Relaxed point defects in Sr2LiCu3Se4 (Pmc21)

Each is one defect in a periodic cell, named by the atoms that it adds and removes. Nearby atoms may have rearranged, and its site needn't be the most stable one. Unless it was free, the lattice is the bulk crystal's, which may come from another functional.

One interstitial H atom (Cu18HLi6Se24Sr12, charge +1), loosely relaxed in r2SCAN+rVV10:
61
Lattice="0 0 -9.5802 0 -10.4679 0 -12.1731 0 0" pbc="T T T"
Se -6.089 -0.71 -9.357
Se -2.032 -0.711 -9.356
Se -10.147 -0.746 -9.251
Li -8.078 -6.893 -9.099
Li -4.058 -6.899 -9.105
Li -0.034 -6.893 -9.098
Cu -8.094 -2.159 -8.904
Cu -0.03 -2.163 -8.904
Cu -4.061 -2.137 -8.923
Se -10.142 -7.713 -8.029
Se -6.076 -7.587 -7.896
Se -2.039 -7.585 -7.897
Sr -10.145 -4.589 -7.244
Sr -6.071 -4.557 -7.221
Sr -2.034 -4.556 -7.22
Sr -8.062 -9.838 -7.129
Sr -4.054 -9.814 -7.135
Sr -0.054 -9.839 -7.13
Se -12.143 -2.32 -6.453
Se -8.136 -2.321 -6.453
Se -4.053 -2.309 -6.47
Cu -10.145 -7.47 -5.496
Cu -6.069 -7.425 -5.442
Cu -2.048 -7.425 -5.443
Cu -6.09 -1.665 -5.298
Cu -2.013 -1.666 -5.297
Cu -10.135 -1.579 -5.246
Se -12.15 -6.007 -5.004
Se -8.14 -6.008 -5.004
Se -4.057 -5.99 -4.964
Se -6.085 -9.763 -4.576
Se -2.033 -9.763 -4.58
Se -10.144 -9.706 -4.486
Li -12.162 -3.566 -4.305
Li -8.13 -3.566 -4.305
Li -4.059 -3.554 -4.324
Cu -8.082 -8.312 -4.143
Cu -4.057 -8.333 -4.137
Cu -0.034 -8.312 -4.145
Se -6.09 -2.883 -3.122
Se -2.031 -2.885 -3.121
Se -10.147 -2.843 -3.097
Sr -10.146 -5.868 -2.437
Sr -6.054 -5.877 -2.437
Sr -2.06 -5.874 -2.434
Sr -4.056 -0.655 -2.355
Sr -8.078 -0.667 -2.33
Sr -0.048 -0.668 -2.331
H -10.147 -9.591 -2.043
Se -8.048 -8.116 -1.689
Se -4.056 -8.148 -1.685
Se -0.065 -8.112 -1.692
Cu -10.145 -8.951 -0.683
Cu -6.077 -3.035 -0.66
Cu -2.043 -3.036 -0.659
Cu -10.144 -3.012 -0.647
Cu -6.054 -8.8 -0.486
Cu -2.053 -8.8 -0.487
Se -12.167 -4.473 -0.191
Se -8.117 -4.47 -0.19
Se -4.058 -4.469 -0.189

One interstitial H atom (Cu18HLi6Se24Sr12, charge -1), loosely relaxed in r2SCAN+rVV10:
61
Lattice="0 0 -9.5802 0 -10.4679 0 -12.1731 0 0" pbc="T T T"
Se -10.138 -0.69 -9.368
Se -6.094 -0.687 -9.368
Li -8.115 -6.89 -9.099
Li -4.061 -6.889 -9.055
Li 0 -6.89 -9.056
Cu -4.014 -2.116 -8.951
Cu -0.045 -2.116 -8.952
Cu -8.116 -2.119 -8.937
Se -10.127 -7.566 -7.88
Se -6.106 -7.568 -7.877
Se -2.031 -7.556 -7.85
Sr -4.033 -9.829 -7.156
Sr -0.02 -9.825 -7.158
Sr -10.147 -4.554 -7.22
Sr -6.082 -4.555 -7.221
Sr -2.027 -4.521 -7.192
Sr -8.117 -9.807 -7.135
H -2.043 -0.202 -6.953
Se -12.121 -2.357 -6.496
Se -4.102 -2.356 -6.495
Se -8.112 -2.311 -6.478
Cu -2.024 -1.292 -5.718
Cu -2.036 -7.467 -5.391
Cu -10.142 -7.416 -5.424
Cu -6.098 -7.414 -5.422
Cu -10.132 -1.647 -5.3
Cu -6.09 -1.644 -5.3
Se -12.161 -5.973 -4.949
Se -8.118 -5.965 -4.94
Se -4.075 -5.973 -4.949
Se -10.14 -9.749 -4.572
Se -6.094 -9.748 -4.572
Se -2.031 -9.65 -4.286
Li -12.171 -3.535 -4.327
Li -8.117 -3.535 -4.308
Li -4.064 -3.535 -4.326
Cu -12.147 -8.281 -4.094
Cu -8.118 -8.317 -4.137
Cu -4.088 -8.28 -4.092
Se -2.032 -2.892 -3.187
Se -10.141 -2.857 -3.11
Se -6.096 -2.857 -3.109
Sr -10.166 -5.881 -2.408
Sr -6.065 -5.881 -2.408
Sr -2.03 -5.902 -2.433
Sr -4.04 -0.637 -2.38
Sr -0.025 -0.638 -2.382
Sr -8.118 -0.623 -2.341
Se -8.115 -8.114 -1.681
Se -12.142 -8.114 -1.623
Se -4.086 -8.112 -1.623
Cu -2.028 -3.091 -0.757
Cu -10.161 -3.008 -0.649
Cu -6.069 -3.007 -0.648
Cu -10.119 -8.785 -0.476
Cu -6.109 -8.783 -0.48
Cu -2.026 -8.757 -0.461
Se -12.162 -4.473 -0.184
Se -8.115 -4.458 -0.19
Se -4.067 -4.471 -0.186
Se -2.029 -0.731 -0.017

One interstitial H atom (Cu18HLi6Se24Sr12, atomic moments summing to 0.7 μB), loosely relaxed in r2SCAN+rVV10:
61
Lattice="0 0 -9.5802 0 -10.4679 0 -12.1731 0 0" pbc="T T T"
Se -6.087 -0.695 -9.356
Se -2.03 -0.695 -9.356
Li -8.085 -6.897 -9.116
Li -4.058 -6.903 -9.104
Li -0.03 -6.896 -9.116
Se -10.146 -0.789 -9.113
Cu -8.081 -2.167 -8.892
Cu -0.039 -2.167 -8.893
Cu -4.058 -2.126 -8.927
Se -10.144 -7.656 -8.045
Se -6.08 -7.585 -7.897
Se -2.036 -7.585 -7.897
Sr -10.143 -4.571 -7.246
Sr -6.077 -4.561 -7.215
Sr -2.027 -4.56 -7.216
Sr -8.094 -9.824 -7.129
Sr -4.056 -9.811 -7.135
Sr -0.022 -9.824 -7.127
Se -4.053 -2.314 -6.474
Se -8.098 -2.334 -6.436
Se -0.007 -2.332 -6.437
Cu -10.147 -7.42 -5.545
Cu -6.09 -7.423 -5.439
Cu -2.031 -7.423 -5.439
Cu -10.136 -1.654 -5.28
Cu -6.067 -1.654 -5.282
Cu -2.034 -1.654 -5.284
Se -12.159 -5.986 -4.998
Se -8.133 -5.987 -4.998
Se -4.059 -5.981 -4.968
Se -10.146 -9.721 -4.69
Se -6.086 -9.751 -4.58
Se -2.033 -9.751 -4.582
Li -12.168 -3.556 -4.285
Li -8.125 -3.557 -4.285
Li -4.059 -3.545 -4.313
Cu -12.16 -8.313 -4.155
Cu -8.131 -8.314 -4.154
Cu -4.058 -8.323 -4.144
Se -6.086 -2.869 -3.105
Se -2.035 -2.869 -3.105
Se -10.147 -2.848 -3.078
Sr -10.146 -5.885 -2.426
Sr -6.064 -5.878 -2.438
Sr -2.049 -5.875 -2.438
Sr -8.118 -0.615 -2.348
Sr -4.058 -0.637 -2.349
Sr -0.012 -0.616 -2.35
H -10.139 -9.937 -1.956
Se -8.062 -8.077 -1.705
Se -4.056 -8.129 -1.688
Se -0.053 -8.074 -1.706
Cu -10.147 -9.05 -0.699
Cu -2.04 -3.025 -0.65
Cu -10.144 -2.986 -0.628
Cu -6.076 -3.024 -0.65
Cu -6.07 -8.79 -0.503
Cu -2.039 -8.79 -0.503
Se -8.109 -4.468 -0.189
Se -4.056 -4.469 -0.183
Se -0.002 -4.467 -0.189
